Relaxed crystal structures

SbAs (R-3m), relaxed in r2SCAN:
{"group": "R-3m", "cell": {"a": 4.056, "c": 22.782}, "sites": [["Sb", "6c", 0, 0, 0.1104], ["As", "6c", 0, 0, 0.3833]]}

SbAs (R-3m), relaxed in r2SCAN:
{"group": "R-3m", "cell": {"a": 3.958, "c": 26.046}, "sites": [["Sb", "6c", 0, 0, 0.2805], ["As", "6c", 0, 0, 0.1076]]}

Sb2As (P-3m1), relaxed in r2SCAN:
{"group": "P-3m1", "cell": {"a": 4.154, "c": 11.377}, "sites": [["Sb", "2d", "1/3", "2/3", 0.0695], ["As", "2c", 0, 0, 0.2763], ["Sb", "2d", "1/3", "2/3", 0.606]]}

SbAs (Pnma), relaxed in r2SCAN:
{"group": "Pnma", "cell": {"a": 11.832, "b": 3.963, "c": 4.886}, "sites": [["Sb", "4c", 0.1366, 0.25, 0.1282], ["As", "4c", 0.8559, 0.25, 0.503]]}

SrSn2As2 (R-3m), relaxed in PBEsol:
{"group": "R-3m", "cell": {"a": 4.213, "c": 26.467}, "sites": [["Sr", "3a", 0, 0, 0], ["Sn", "6c", 0, 0, 0.2085], ["As", "6c", 0, 0, 0.407]]}

SrSn2Sb2As2 (R-3m), relaxed in r2SCAN:
{"group": "R-3m", "cell": {"a": 4.276, "c": 38.474}, "sites": [["Sr", "3a", 0, 0, 0], ["Sb", "6c", 0, 0, 0.1467], ["As", "6c", 0, 0, 0.282], ["Sn", "6c", 0, 0, 0.4196]]}

SrSn2Bi2As2 (R-3m), relaxed in r2SCAN:
{"group": "R-3m", "cell": {"a": 4.328, "c": 39.986}, "sites": [["Sr", "3a", 0, 0, 0], ["Bi", "6c", 0, 0, 0.1454], ["As", "6c", 0, 0, 0.2844], ["Sn", "6c", 0, 0, 0.4155]]}

SrSn2Sb2As4 (P-3m1), relaxed in r2SCAN:
{"group": "P-3m1", "cell": {"a": 4.167, "c": 16.22}, "sites": [["Sr", "1a", 0, 0, 0], ["As", "2d", "1/3", "2/3", 0.1239], ["Sn", "2d", "1/3", "2/3", 0.7901], ["As", "2c", 0, 0, 0.3443], ["Sb", "2d", "1/3", "2/3", 0.4272]]}

SrSn2Bi2As4 (P-3m1), relaxed in PBEsol:
{"group": "P-3m1", "cell": {"a": 4.187, "c": 16.141}, "sites": [["Sr", "1a", 0, 0, 0], ["As", "2d", "1/3", "2/3", 0.1213], ["Sn", "2d", "1/3", "2/3", 0.7931], ["As", "2c", 0, 0, 0.3295], ["Bi", "2d", "1/3", "2/3", 0.4187]]}

SrSn2Sb2As4 (P-3m1), relaxed in PBEsol:
{"group": "P-3m1", "cell": {"a": 4.148, "c": 15.735}, "sites": [["Sr", "1a", 0, 0, 0], ["As", "2d", "1/3", "2/3", 0.1255], ["Sn", "2d", "1/3", "2/3", 0.7858], ["As", "2c", 0, 0, 0.343], ["Sb", "2d", "1/3", "2/3", 0.4289]]}

SrSn2Sb2As4 (P3m1), relaxed in r2SCAN:
{"group": "P3m1", "cell": {"a": 4.165, "c": 16.255}, "sites": [["Sr", "1a", 0, 0, 0], ["As", "1b", "1/3", "2/3", 0.1215], ["Sn", "1c", "2/3", "1/3", 0.2083], ["As", "1a", 0, 0, 0.3427], ["Sb", "1b", "1/3", "2/3", 0.4259], ["As", "1c", "2/3", "1/3", 0.5621], ["Sb", "1a", 0, 0, 0.6446], ["Sn", "1b", "1/3", "2/3", 0.7897], ["As", "1c", "2/3", "1/3", 0.8742]]}
